Relaxed point defects in HgZn7Mg24O32 (P4/mmm)

Each is one defect in a periodic cell, named by the atoms that it adds and removes. Nearby atoms may have rearranged, and its site needn't be the most stable one. Unless it was free, the lattice is the bulk crystal's, which may come from another functional.

O in place of one Hg atom (HgMg48O65Zn14, charge -3, atomic moments summing to 0.9 μB), loosely relaxed in r2SCAN:
128
Lattice="6.0001 6.0001 0 -6.0001 6.0001 0 0 0 17.0528" pbc="T T T"
Mg 0.133 2.582 0.001
O -1.67 4.451 -0.001
O 1.625 4.453 0.016
Mg -3.341 6.083 0.002
O -1.518 7.614 0.02
Zn 2.984 8.986 0.012
O -1.525 10.473 0.002
O -5.244 6.75 0.784
Mg 4.604 7.386 2.027
Mg 1.359 10.634 2.01
Mg -1.557 4.455 2.118
Mg 1.487 4.485 2.146
Mg 4.483 4.488 2.118
O 2.971 5.98 2.123
Mg -1.508 7.488 2.146
Mg 1.523 7.524 2.137
O -0.014 8.982 2.126
O -0.011 3.021 2.169
O -2.991 5.996 2.186
O -3.012 8.984 2.299
O 2.999 8.977 2.269
O -0.003 6 2.371
Mg -4.495 7.503 2.35
O 5.83 5.849 2.557
Zn 3.019 5.999 4.234
Zn -0.002 9.025 4.233
Zn -0.048 3 4.279
Mg 2.999 3.001 4.335
O 1.495 4.49 4.343
Zn -2.999 5.953 4.286
Mg -0.005 5.998 4.328
O -1.511 7.5 4.345
O 1.498 7.501 4.332
Mg 2.988 8.992 4.273
O 1.492 1.495 4.383
O 4.444 4.447 4.419
O -1.511 4.488 4.358
Mg 5.953 5.959 4.424
O 4.477 7.504 4.396
O 1.502 10.483 4.39
Mg 1.492 1.494 6.429
O 2.98 2.982 6.429
Mg -1.513 4.488 6.42
Mg 1.492 4.498 6.407
Mg 4.475 4.477 6.442
O -0.01 5.993 6.4
O 5.987 5.988 6.446
Mg -1.504 7.496 6.409
Mg 1.495 7.497 6.4
Mg 4.475 7.501 6.431
O 2.99 8.993 6.418
Mg 1.499 10.477 6.429
O -0.009 2.997 6.487
O -3.005 5.993 6.488
O 2.984 5.995 6.49
O -0.008 8.987 6.489
O 1.485 1.485 8.529
Mg -0.01 2.996 8.525
Zn 2.98 2.982 8.527
O -1.514 4.488 8.528
O 1.487 4.495 8.522
O 4.483 4.485 8.531
Mg -3.005 5.991 8.526
Zn -0.014 5.988 8.515
Mg 2.984 5.997 8.525
Zn 5.983 5.985 8.534
O -1.507 7.489 8.523
O 1.484 7.486 8.523
O 4.489 7.496 8.532
Mg -0.005 8.986 8.524
Zn 2.98 8.983 8.528
O 1.494 10.491 8.531
Mg 1.494 1.496 10.626
O -0.007 2.997 10.566
O 2.995 2.997 10.631
Mg -1.507 4.492 10.628
Mg 1.494 4.502 10.625
Mg 4.497 4.499 10.621
O -3.003 5.994 10.569
O -0.005 5.997 10.64
O 2.992 5.998 10.566
O 5.997 5.998 10.633
Mg -1.5 7.497 10.625
Mg 1.497 7.498 10.635
Mg 4.488 7.497 10.636
O -0.004 8.993 10.564
O 2.994 8.995 10.643
Mg 1.495 10.488 10.635
O 1.505 1.51 12.665
Mg 3.03 3.03 12.701
O -1.506 4.491 12.683
O 1.498 4.501 12.68
O 4.512 4.517 12.658
Mg -0.002 5.999 12.716
Mg 5.984 5.986 12.706
O -1.5 7.5 12.678
O 1.501 7.501 12.7
O 4.486 7.498 12.694
O 1.493 10.487 12.691
Zn -0.03 3.014 12.761
Zn -2.987 5.97 12.76
Zn 3.002 5.992 12.801
Zn -0.011 9.005 12.796
Mg 2.993 8.997 12.752
O 3.098 3.097 14.643
O 0.004 0.008 14.671
O 0.001 5.999 14.672
Mg -4.518 7.475 14.708
O 2.986 8.988 14.744
O -2.989 5.97 14.831
O -0.029 3.014 14.853
Mg 1.533 4.448 14.897
Mg -1.541 4.469 14.93
O 2.996 6.004 14.908
Mg -1.551 7.529 14.898
Mg 1.509 7.51 14.898
Mg 4.522 7.475 14.946
O 0.004 8.995 14.903
Mg 1.469 10.525 14.947
Mg -1.442 10.556 14.94
O -4.135 7.812 16.502
Hg -0.04 5.928 17.039
Mg 3.088 6.011 17.041
O 1.548 7.543 17.041
O 4.363 7.581 17.003
Zn -2.889 9.094 17.02
Mg 0.009 9.078 17.04
O 1.56 10.355 17.006

O in place of one Zn atom (Hg2Mg48O65Zn13, charge -2), loosely relaxed in r2SCAN:
128
Lattice="6.0001 6.0001 0 -6.0001 6.0001 0 0 0 17.0528" pbc="T T T"
Hg 0.015 0.04 0.034
Zn -3.007 3.038 0.008
Zn 2.997 3.017 0.046
Hg -0.003 5.997 0.043
O 0.027 3.075 1.855
O -3.007 6.036 2.017
O -0.001 9.019 2.046
Mg -1.478 1.605 2.054
O 3.016 6.034 2.061
O 2.988 3.02 2.241
O -3.045 3.065 2.16
Mg -4.482 4.531 2.189
Mg 1.462 4.459 2.25
Mg 4.492 4.508 2.236
Mg -1.526 7.525 2.213
Mg 1.523 7.545 2.201
Mg 1.434 1.591 2.306
Mg -1.474 4.473 2.268
O 0.017 6.031 2.349
O -0.009 0.024 2.361
O -1.217 2.204 3.899
Mg 2.952 2.988 4.333
Mg -2.96 3.093 4.294
O 1.553 4.544 4.314
O -1.619 4.693 4.308
Zn 2.903 5.918 4.292
Zn -2.984 6.047 4.333
Mg -0.009 5.951 4.346
O -4.384 7.396 4.339
O 1.546 7.539 4.303
O -1.447 7.553 4.316
Zn 0.018 8.986 4.324
O -1.479 10.407 4.325
O 1.48 10.459 4.319
Mg -5.918 5.976 4.374
O 4.429 7.008 4.69
Mg 1.475 1.532 6.398
O -2.965 2.995 6.399
Mg 1.465 4.445 6.392
Mg -4.461 4.491 6.446
Mg -1.438 4.452 6.361
Mg 4.501 4.505 6.42
O 0.019 6.001 6.398
Mg -1.493 7.492 6.42
Mg 1.552 7.481 6.415
O -2.991 8.991 6.412
O -5.937 5.953 6.477
O -2.979 5.996 6.527
O 0.03 8.982 6.503
Mg -1.442 1.525 6.557
O 0.011 2.986 6.613
O 2.979 5.95 6.563
Zn -2.967 3.007 8.536
Zn -5.958 5.99 8.544
Mg -2.977 5.998 8.532
Zn 0.025 5.985 8.502
Zn -2.985 8.994 8.51
Mg 0.017 8.99 8.532
Mg 0.028 3.012 8.577
O -4.469 4.477 8.571
O -1.485 4.507 8.573
O 1.518 4.496 8.586
Mg 3.002 5.98 8.551
O -4.471 7.496 8.58
O -1.473 7.493 8.552
O 1.52 7.503 8.559
O 4.509 7.489 8.6
O -1.479 10.488 8.563
Mg -1.493 1.501 10.647
O 0.011 3.003 10.631
Mg -4.486 4.496 10.64
Mg -1.491 4.507 10.639
Mg 1.514 4.503 10.643
O -2.987 6.001 10.616
O 3.011 6.001 10.621
Mg -4.481 7.502 10.637
Mg -1.486 7.502 10.628
Mg 1.51 7.503 10.634
O 0.012 9 10.611
Mg -1.489 10.495 10.633
O -2.99 3.001 10.689
O -5.987 5.998 10.679
O 0.012 6.005 10.677
O -2.985 9 10.679
O -1.489 1.515 12.732
Mg -2.993 3.008 12.733
Zn 0.018 3.015 12.75
O -4.485 4.508 12.732
O -1.493 4.507 12.73
O 1.521 4.513 12.73
Mg -5.989 6.005 12.714
Zn -2.981 6.016 12.746
Mg 0.012 6.014 12.712
Zn 3.02 6.014 12.749
O -4.484 7.51 12.726
O -1.484 7.517 12.726
O 1.513 7.513 12.732
Mg -2.981 9.009 12.724
Zn 0.017 9.012 12.749
O -1.486 10.504 12.727
O 0.005 0.01 14.697
O 0.011 6.021 14.697
O -2.982 9.017 14.74
Mg -1.51 1.525 14.845
O -2.999 3.011 14.754
Mg -1.513 4.509 14.836
Mg 1.537 4.507 14.836
Mg -4.467 7.529 14.835
O 0.008 3.016 14.885
Mg -4.482 4.501 14.851
Mg 4.494 4.496 14.856
O -2.993 6.018 14.889
O 3.016 6.019 14.899
Mg -1.507 7.532 14.854
Mg 1.519 7.527 14.858
O 0.006 9.013 14.915
O 1.604 1.607 16.921
O -1.603 4.446 16.919
O 1.629 4.453 16.929
O -1.603 1.605 16.965
Mg 0.03 3.045 16.957
O -4.426 4.436 16.975
O 4.421 4.436 17.008
Mg -2.999 6.03 17.026
Mg 3 6.01 17.029
O -1.583 7.616 16.996
O 1.587 7.601 16.997
Mg -0.002 9.018 17.036

O in place of one Zn atom (Hg2Mg48O65Zn13, charge -4), loosely relaxed in r2SCAN:
128
Lattice="6.0001 6.0001 0 -6.0001 6.0001 0 0 0 17.0528" pbc="T T T"
O -1.492 1.749 0.002
O -1.842 4.624 0.023
Mg 2.947 5.934 0.002
Hg 5.814 5.855 0.035
O 1.632 7.564 0.024
Mg -0.012 8.957 0.016
Mg 0.612 2.656 0.053
O 1.545 4.464 0.113
O -1.495 7.567 0.151
O -4.709 7.009 0.832
Mg -1.441 1.513 2.15
Mg -1.514 4.51 2.105
Mg -4.507 4.597 2.129
O 3 6.005 2.131
Mg 1.517 7.516 2.149
O 0.014 3.035 2.242
Mg 1.522 4.475 2.176
Mg -1.534 7.518 2.183
O 0.006 9 2.154
Mg -1.574 10.425 2.17
O -2.993 3.004 2.304
O -2.927 5.978 2.382
O 0.027 6.012 2.392
O 3.001 3.004 2.456
O 5.826 5.862 2.535
Mg -4.408 7.538 2.524
Mg -2.997 3.01 4.303
Zn -0.017 3.039 4.307
Mg 0.012 6.011 4.339
Zn 3.028 6.009 4.255
Zn 0.012 9.025 4.255
O -1.516 1.516 4.388
Mg 3.029 3.028 4.408
O -1.48 4.484 4.409
O 1.519 4.524 4.393
Zn -2.954 5.969 4.364
Mg 5.96 5.964 4.416
O -1.465 7.527 4.408
O 1.522 7.51 4.352
O 1.499 10.481 4.402
O 1.484 1.51 4.475
O 4.47 4.479 4.453
O -0.001 0.002 6.44
Mg -1.511 1.515 6.425
O -2.995 3.006 6.414
O 3.001 3.001 6.444
Mg -1.49 4.494 6.435
Mg 1.505 4.519 6.424
O 0.011 6.008 6.411
Mg -1.474 7.51 6.429
Mg 1.513 7.512 6.406
Mg 1.508 10.484 6.431
Mg 1.497 1.508 6.458
O 0.003 3.008 6.492
Mg 4.501 4.502 6.453
O -2.99 6 6.482
O 3.003 6.014 6.487
O 0.013 9.003 6.494
Zn 0.017 0.017 8.513
O -1.495 1.518 8.504
Zn -2.992 3.008 8.528
Mg -0.004 3.009 8.514
O -4.481 4.506 8.507
O -1.493 4.508 8.507
O 1.501 4.512 8.49
Mg -2.988 5.996 8.514
Zn 0.018 6.02 8.506
Mg 3.005 6.028 8.506
O -4.489 7.507 8.502
O -1.487 7.499 8.492
O 1.514 7.513 8.5
Zn -2.983 9.011 8.502
Mg 0.028 9.003 8.512
O -1.484 10.515 8.497
O -0.004 3.004 10.524
O -2.993 5.999 10.528
O 3.009 6.024 10.506
O -2.983 9.007 10.536
O 0.025 9.006 10.512
Mg -1.47 10.528 10.548
O -2.994 3.007 10.621
Mg -4.488 4.49 10.629
Mg -1.494 4.512 10.61
Mg 1.504 4.535 10.55
O -5.971 6.027 10.567
O 0.008 6.013 10.581
Mg -4.49 7.505 10.573
Mg -1.464 7.501 10.568
Mg 1.508 7.507 10.634
Mg 4.489 7.509 10.622
Mg 3.046 3.049 12.536
O 1.509 4.52 12.506
O -1.413 10.581 12.511
O -1.5 4.51 12.645
O -4.491 7.508 12.585
O -1.471 7.511 12.552
Mg -0.005 11.992 12.616
Mg -3.001 3.001 12.728
Zn 0.01 3.078 12.726
Mg 0.023 6.005 12.727
O 1.511 7.507 12.694
O 4.49 7.509 12.662
O 1.507 10.485 12.673
Zn 2.991 5.941 12.826
Zn -2.91 6.033 12.762
Zn -0.06 8.985 12.835
O 3.21 3.406 14.331
Mg 1.364 1.394 14.554
O 0.007 11.978 14.603
O 0.208 5.809 14.661
O 2.987 9.009 14.736
O -0.065 2.986 14.778
Mg 4.551 4.618 14.828
O -2.985 5.96 14.792
Mg -1.528 1.595 14.902
Mg -1.476 4.542 14.903
Mg 1.474 7.449 14.882
O -0.017 8.99 14.944
Mg 1.542 10.456 14.883
O 3.079 6.099 14.96
Mg 1.629 4.214 15.084
Mg -2.054 7.975 15.332
O -3.864 8.103 16.034
Zn -2.971 3.03 17.039
O 4.342 4.365 16.997
Hg -0.058 5.934 16.971
Mg -3.163 6.295 16.988
O 1.538 10.322 17.015

O in place of one Zn atom (Hg2Mg48O65Zn13, charge -3, atomic moments summing to 0.9 μB), relaxed in r2SCAN:
128
Lattice="6.0001 6.0001 0 -6.0001 6.0001 0 0 0 17.0528" pbc="T T T"
Zn -2.975 3.013 0.002
O -1.72 4.501 0.011
Hg 5.855 5.864 0.024
Mg 2.977 5.95 0.002
Mg -3.077 6.125 0.049
O 1.634 7.6 0.018
Mg -0.023 8.972 0.03
O 1.592 10.364 -0.001
O 1.549 4.509 0.061
O -1.487 7.526 0.14
O -4.653 7.185 0.581
Mg -1.49 4.492 2.137
O 3.021 6.003 2.135
Mg -1.459 1.517 2.154
O 0.01 3.028 2.204
Mg -4.493 4.516 2.184
Mg 1.547 4.456 2.155
Mg -1.54 7.531 2.182
Mg 1.519 7.501 2.168
O 0.01 9.004 2.155
Mg -1.558 10.435 2.169
O -2.99 2.992 2.312
O -2.954 5.964 2.273
O 0.028 6.006 2.405
Mg -4.455 7.514 2.404
O -2.998 8.996 2.427
O -0.06 11.936 2.476
Mg -2.987 3 4.316
Zn -0.001 3.036 4.295
Zn -2.959 5.984 4.32
Mg 0.018 6.003 4.345
Zn 3.027 6.002 4.274
Zn 0.017 9.005 4.284
O -1.502 1.511 4.371
O 1.499 1.502 4.421
O -1.487 4.49 4.382
O 1.522 4.516 4.385
O -1.475 7.514 4.387
O 1.526 7.506 4.354
Mg -2.98 9.017 4.378
O -1.505 10.488 4.406
O 1.513 10.482 4.378
Mg -0.018 11.98 4.387
Mg -1.503 1.511 6.422
Mg 1.503 1.504 6.436
O -2.992 3.004 6.41
Mg -4.488 4.492 6.424
Mg -1.492 4.498 6.427
Mg 1.508 4.513 6.425
Mg 4.504 4.503 6.437
O -5.996 6.001 6.422
O 0.01 6.006 6.409
Mg -1.483 7.504 6.426
Mg 1.515 7.508 6.415
O -2.994 9.003 6.426
O 0.005 3.006 6.481
O -2.991 6 6.476
O 3.007 6.01 6.484
O 0.013 9.002 6.483
Zn 0.013 0.015 8.509
O -1.496 1.515 8.513
O 1.507 1.507 8.506
Zn -2.992 3.013 8.523
Mg -0.001 3.009 8.514
Zn 3.011 3.015 8.502
O -4.488 4.506 8.511
O -1.493 4.508 8.512
O 1.501 4.513 8.503
O 4.513 4.515 8.505
Mg -2.993 5.999 8.514
Zn 0.014 6.018 8.508
Mg 3.005 6.02 8.514
O -1.491 7.502 8.502
O 1.512 7.513 8.511
Mg 0.018 9.006 8.513
O -0.004 3.007 10.544
O -3 5.999 10.544
O 3.004 6.02 10.538
O 0.012 9.009 10.534
O 0.012 0.016 10.595
Mg -1.508 1.514 10.623
Mg 1.502 1.502 10.586
O -2.999 3.008 10.632
O 3.006 3.011 10.565
Mg -4.495 4.494 10.628
Mg -1.5 4.509 10.615
Mg 1.495 4.526 10.581
O 0.003 6.011 10.604
Mg -1.48 7.502 10.582
Mg 1.5 7.514 10.629
Mg -1.48 10.518 10.576
O 1.496 1.507 12.615
Mg 3.031 3.033 12.574
O 1.497 4.521 12.588
O 4.542 4.552 12.59
Mg 5.986 5.99 12.647
O -1.496 7.509 12.593
O -1.512 1.514 12.682
Zn -0.004 3.059 12.742
O -1.509 4.504 12.671
Mg -0.007 6.021 12.718
O 1.498 7.518 12.697
Mg 2.99 9.007 12.731
O 1.497 10.491 12.692
Zn -2.945 6.011 12.76
Zn 2.978 5.984 12.77
Zn -0.052 8.984 12.819
O 3.111 3.253 14.426
O 0.003 0.004 14.626
Mg 1.418 1.448 14.608
O 0.11 5.901 14.66
O 2.983 9.008 14.74
O -0.036 2.997 14.846
Mg 4.501 4.552 14.841
O -2.998 5.981 14.849
Mg -1.532 1.561 14.889
Mg 1.585 4.405 14.947
Mg -4.472 4.475 14.891
Mg -1.487 4.531 14.911
O 3.03 6.05 14.928
Mg 1.469 7.483 14.884
O -0.031 8.999 14.953
Mg -1.894 7.789 15.241
O -3.762 8.213 16.12
O -1.539 1.68 17.037
Mg 0.42 2.823 17.02
O 4.372 4.379 17.021
Hg -0.019 5.966 17.023

Mg in place of one O atom (Hg2Mg49O63Zn14, charge +2), loosely relaxed in r2SCAN:
128
Lattice="6.0001 6.0001 0 -6.0001 6.0001 0 0 0 17.0528" pbc="T T T"
O 1.591 4.405 0.068
O 1.602 7.655 0.106
Hg -5.972 5.987 0.883
Mg 1.606 9.918 1.597
Mg 1.602 1.957 1.755
O -2.957 6.012 1.955
O -0.018 3.039 2.089
Mg -1.509 4.51 2.144
O 3.016 5.999 2.135
Mg -1.501 7.493 2.138
O -0.022 8.953 2.084
Mg -1.626 1.632 2.154
Mg 1.489 4.568 2.189
Mg 1.487 7.405 2.215
Mg -1.619 10.373 2.155
O -2.978 2.987 2.347
O 3.021 3.027 2.316
O -0.011 5.994 2.343
Mg -4.422 5.889 3.074
O -1.497 1.498 4.287
Zn -0.007 2.987 4.302
Mg 2.987 2.99 4.33
O -1.513 4.501 4.326
O 1.484 4.469 4.312
O 4.502 4.518 4.281
Zn 2.953 5.999 4.322
O -4.55 7.373 4.264
O -1.494 7.529 4.315
O 1.489 7.512 4.319
Zn 0.004 9.017 4.308
Mg 0.03 5.997 4.351
Mg 2.977 9.02 4.35
O 1.435 10.561 4.382
Mg 5.748 6.011 4.633
Zn -2.692 6.031 4.676
O -3.014 3.016 6.384
O -0.008 2.979 6.445
Mg 1.486 4.493 6.445
O -0.024 6 6.383
O 2.993 5.997 6.437
Mg 1.484 7.504 6.449
O -3.021 8.977 6.363
Mg 1.48 1.508 6.508
Mg -1.47 4.458 6.512
Mg 4.447 4.462 6.508
O 5.96 6.008 6.509
Mg -1.466 7.549 6.519
Mg 4.445 7.539 6.512
O -0.015 9.017 6.462
Mg 1.479 10.49 6.509
O -3.015 6.008 6.556
O 1.486 1.509 8.549
O -1.507 4.492 8.54
O 1.482 4.499 8.512
O 4.465 4.485 8.54
O -1.511 7.512 8.544
O 1.481 7.498 8.515
O 4.468 7.515 8.542
O 1.486 10.497 8.549
Mg -0.009 2.996 8.569
Zn 2.966 2.999 8.584
Mg -3.011 6.002 8.587
Zn -0.015 6 8.567
Mg 2.976 5.999 8.55
Zn 5.965 6.001 8.599
Mg -0.01 9.005 8.569
Zn 2.967 9.002 8.581
O -0.012 3.001 10.6
Mg -1.512 4.496 10.639
Mg 1.489 4.5 10.637
Mg 4.479 4.5 10.645
O -3.014 6.001 10.604
O -0.011 6 10.647
O 2.984 6 10.584
Mg -1.514 7.506 10.64
Mg 1.489 7.501 10.632
Mg 4.482 7.502 10.643
O -0.013 9.003 10.598
Mg 1.486 1.506 10.654
O 2.984 3.003 10.666
O 5.984 6.001 10.662
O 2.985 9 10.661
Mg 1.487 10.498 10.65
O 1.484 1.513 12.736
Zn -0.026 2.996 12.729
Mg 2.985 3.009 12.72
O -1.516 4.5 12.709
O 1.49 4.504 12.715
O 4.475 4.509 12.73
Zn -3.034 6.003 12.721
Mg -0.013 6.001 12.676
Zn 2.985 6.003 12.711
Mg 5.982 6.003 12.717
O -1.52 7.503 12.708
O 1.49 7.499 12.705
O 4.479 7.495 12.726
Zn -0.031 9.008 12.716
Mg 2.99 8.995 12.707
O 1.485 10.492 12.727
O -0.004 6.003 14.679
O 5.986 6.003 14.729
O 3.003 8.976 14.734
Mg 1.445 1.469 14.836
O 2.997 3.025 14.761
Mg -1.518 4.501 14.762
Mg 1.503 4.502 14.774
Mg 4.527 4.56 14.838
Mg 4.541 7.442 14.833
Mg -1.528 7.505 14.76
Mg 1.501 7.504 14.75
Mg 1.443 10.541 14.809
O -0.019 3.035 14.9
O -2.985 6.004 14.879
O 2.963 6.01 14.948
O -0.022 8.964 14.875
Zn -2.938 2.939 16.714
Zn 3.023 3.049 16.779
O 1.544 10.413 16.833
O 1.551 1.606 16.906
Mg -0.058 3.005 16.926
Mg -3.028 6.002 16.916
Mg -0.09 8.991 16.881
O -1.526 1.531 17.032
O -1.619 4.396 17.035
O 4.457 4.457 17.021
Hg 0.013 6.011 16.974
Mg 3.048 6.004 17.017
O -1.611 7.595 17.021

Mg in place of one O atom (Hg2Mg49O63Zn14, charge +4), loosely relaxed in r2SCAN:
128
Lattice="6.0001 6.0001 0 -6.0001 6.0001 0 0 0 17.0528" pbc="T T T"
O 4.422 7.525 0.011
Mg -0.009 8.985 0
Hg -0.034 11.949 0.013
O -4.424 4.44 0.068
O -1.636 7.585 0.111
O 1.594 7.586 0.082
O -1.618 10.374 0.124
Mg -4.073 7.331 1.565
O -0.069 3.105 1.871
Mg -1.532 1.583 2.084
Mg 4.303 4.306 2.141
Mg -1.505 4.462 2.086
Mg 1.442 4.519 2.06
O -2.865 5.923 2.064
Mg -4.418 4.501 2.184
O 3.055 5.955 2.202
Mg -1.438 7.43 2.199
Mg 1.536 7.519 2.169
O -0.046 9.054 2.204
O 0.069 6.023 2.35
O 2.992 8.98 2.292
O 2.768 2.83 2.469
O -5.517 6.477 2.589
Mg 0.73 2.299 3.338
O -1.599 4.596 4.238
O -1.185 1.666 4.288
O 1.324 4.086 4.315
O -4.494 4.544 4.32
O 4.452 4.544 4.259
Zn -2.976 5.951 4.301
Mg -0.04 6.032 4.33
Zn 2.995 6.034 4.296
O -1.579 7.489 4.327
O 1.541 7.461 4.328
Zn 0.045 8.979 4.305
Mg 2.966 9.028 4.307
Mg -2.837 9.091 4.415
Mg -0.094 11.842 4.363
Zn -0.424 3.378 4.963
O 0.026 0.033 6.346
O -2.949 3.023 6.356
O 2.962 2.963 6.38
O -0.029 5.942 6.356
O 3.008 5.979 6.374
O -3.066 6.054 6.439
Mg 1.506 7.493 6.443
O -0.012 9.002 6.39
Mg 1.513 4.48 6.532
Mg -1.513 7.508 6.465
Mg 4.504 7.472 6.531
Mg -1.496 10.501 6.496
Mg 1.483 10.504 6.455
O 0.049 2.934 6.689
Mg -1.648 4.638 6.663
Mg -4.5 7.481 6.717
O -1.507 7.491 8.514
O 1.5 7.493 8.489
Mg 0.003 8.99 8.55
O -1.5 10.498 8.511
O 1.495 10.499 8.51
O -1.531 4.52 8.601
O 1.513 4.506 8.555
Zn 0.015 6.012 8.609
Mg 2.993 5.996 8.583
O -4.498 7.483 8.646
O 4.483 7.472 8.556
Zn -2.983 9.007 8.639
Zn 2.979 8.979 8.608
Zn -0.016 11.976 8.645
Mg -0.021 3.006 8.667
Mg -3.024 6.01 8.65
O -0.01 2.995 10.645
O -3.005 5.988 10.642
O 2.995 5.992 10.605
O 0 8.989 10.576
Mg -1.513 4.492 10.684
Mg 1.504 4.5 10.669
O 0.002 6 10.666
Mg -4.503 7.492 10.696
Mg -1.495 7.496 10.656
Mg 1.501 7.494 10.658
Mg 4.483 7.485 10.676
O -2.993 8.997 10.675
O 2.988 8.986 10.67
Mg -1.501 10.491 10.661
Mg 1.494 10.478 10.665
O -0.008 11.982 10.683
Zn -0.006 2.978 12.743
O -1.505 4.474 12.735
O 1.509 4.492 12.733
Zn -2.998 5.967 12.735
Mg 0.005 5.989 12.698
Zn 2.996 5.981 12.734
O -4.496 7.486 12.734
O -1.489 7.499 12.719
O 1.501 7.493 12.741
O 4.48 7.479 12.748
Mg -2.994 8.992 12.706
Zn 0.004 8.974 12.703
Mg 2.992 8.978 12.733
O -1.495 10.479 12.723
O 1.488 10.461 12.74
Mg -0.007 11.979 12.71
O 0.007 5.998 14.698
O -2.97 9.001 14.734
O -0.005 11.97 14.717
Mg -1.5 4.456 14.779
Mg 1.51 4.496 14.783
Mg -4.503 7.472 14.761
Mg -1.485 7.497 14.752
Mg 1.508 7.501 14.812
Mg 4.487 7.478 14.811
O 2.984 8.975 14.814
Mg -1.486 10.491 14.76
Mg 1.488 10.465 14.795
O -0.002 2.991 14.899
O -2.972 5.968 14.87
O 3.005 5.979 14.955
O -0.011 8.985 14.99
Zn -2.976 9.007 16.718
O -4.378 7.547 16.791
Mg -0.002 3.001 16.925
Mg -2.913 5.889 16.853
Zn 2.994 8.976 16.931
O -1.593 4.377 16.959
O 1.627 4.401 17.049
Hg -0.005 6.001 16.978
Mg 2.993 5.983 17.005

Mg in place of one O atom (Hg2Mg49O63Zn14, charge +3, atomic moments summing to 0.5 μB), loosely relaxed in r2SCAN:
128
Lattice="6.0001 6.0001 0 -6.0001 6.0001 0 0 0 17.0528" pbc="T T T"
O -4.412 4.42 0.034
O 1.621 4.394 0.009
O 4.428 7.535 0.006
Hg -0.026 11.945 0.004
O -1.622 7.582 0.068
O 1.599 7.58 0.065
O -1.614 10.374 0.103
Mg -4.128 7.339 1.577
O -0.033 3.059 1.948
O -2.886 5.937 2.016
Mg -1.513 1.562 2.105
Mg -1.508 4.466 2.123
Mg 1.456 4.489 2.11
Mg -1.669 10.327 2.149
Mg -4.425 4.498 2.182
O 3.052 5.957 2.181
Mg -1.447 7.445 2.195
Mg 1.538 7.511 2.172
O -0.031 9.047 2.162
O 0.056 6.009 2.349
O 3.001 8.978 2.283
O 2.817 2.841 2.422
O 0.36 0.371 2.498
Mg 0.779 2.164 3.427
O -1.222 1.655 4.299
O 1.333 4.167 4.308
O 4.438 4.544 4.268
O -1.656 4.651 4.275
Mg -0.038 6.049 4.335
Zn 2.997 6.027 4.302
Zn -3.073 6.068 4.333
O -1.503 7.53 4.33
O 1.554 7.456 4.324
Zn 0.033 8.969 4.308
Mg 2.947 9.044 4.307
O 1.468 10.5 4.321
Mg -2.859 9.056 4.41
Mg -0.076 11.83 4.379
Zn -0.427 3.408 4.885
O 0.002 0.009 6.378
O -2.965 3.018 6.36
O 2.986 2.99 6.398
O -0.022 5.957 6.367
O 3.005 5.989 6.399
Mg 1.505 7.496 6.446
O -0.005 9.001 6.425
Mg 1.512 4.492 6.513
O -3.046 6.041 6.499
Mg -1.502 7.51 6.472
Mg 4.5 7.481 6.514
Mg -1.501 10.498 6.497
Mg 1.485 10.5 6.465
O 0.02 2.969 6.642
Mg -1.637 4.625 6.643
Mg -4.499 7.486 6.627
O 1.509 4.51 8.549
O 4.495 4.499 8.525
O -1.5 7.494 8.528
O 1.501 7.495 8.501
O 1.494 10.495 8.526
O 1.492 1.491 8.606
Mg -0.014 3.005 8.639
O -1.525 4.515 8.598
Mg -3.026 6.015 8.63
Zn 0.012 6.009 8.591
Mg 2.994 6 8.577
O 4.484 7.484 8.55
Zn -2.992 9.002 8.607
Mg 0.001 8.993 8.554
Zn 2.981 8.983 8.591
Zn -0.015 11.981 8.616
O -0.005 2.994 10.635
O -3.005 5.993 10.638
O 2.996 5.996 10.608
O 0.001 8.991 10.588
Mg -1.51 4.494 10.676
Mg 1.506 4.5 10.66
O 0.004 5.999 10.665
Mg -4.503 7.494 10.681
Mg -1.495 7.498 10.65
Mg 1.501 7.496 10.652
Mg 4.486 7.489 10.665
O -2.996 8.996 10.667
O 2.991 8.988 10.668
Mg -1.501 10.492 10.651
Mg 1.495 10.483 10.658
O -0.006 11.988 10.679
Zn -0.003 2.977 12.741
O -1.499 4.473 12.736
O 1.509 4.489 12.734
Zn -2.995 5.966 12.738
Mg 0.007 5.991 12.698
Zn 3 5.981 12.736
O -4.492 7.485 12.736
O -1.492 7.496 12.724
O 1.507 7.489 12.743
O 4.484 7.478 12.746
Mg -2.992 8.993 12.707
Zn 0.006 8.973 12.717
Mg 2.995 8.979 12.728
O -1.493 10.478 12.725
O 1.491 10.463 12.741
Mg -0.005 11.979 12.708
O 0.01 5.997 14.703
O -2.973 9.003 14.743
O -0.002 11.972 14.714
Mg -1.493 4.454 14.786
Mg 1.512 4.495 14.794
Mg -4.499 7.474 14.772
Mg -1.487 7.497 14.772
Mg 1.513 7.501 14.821
Mg 4.492 7.484 14.82
O 2.992 8.976 14.803
Mg -1.49 10.491 14.775
Mg 1.498 10.464 14.808
O 0.004 2.993 14.903
O -2.967 5.965 14.88
O 3.007 5.981 14.959
O -0.008 8.986 14.979
Zn -2.981 9.004 16.749
O -4.384 7.55 16.798
Mg -2.91 5.884 16.875
Zn 3.005 8.974 16.94
Mg 0 2.998 16.951
O -1.573 4.371 16.972
Hg 0.003 5.992 16.998
Mg 2.996 5.982 17.021
Mg -0.002 8.979 17.048
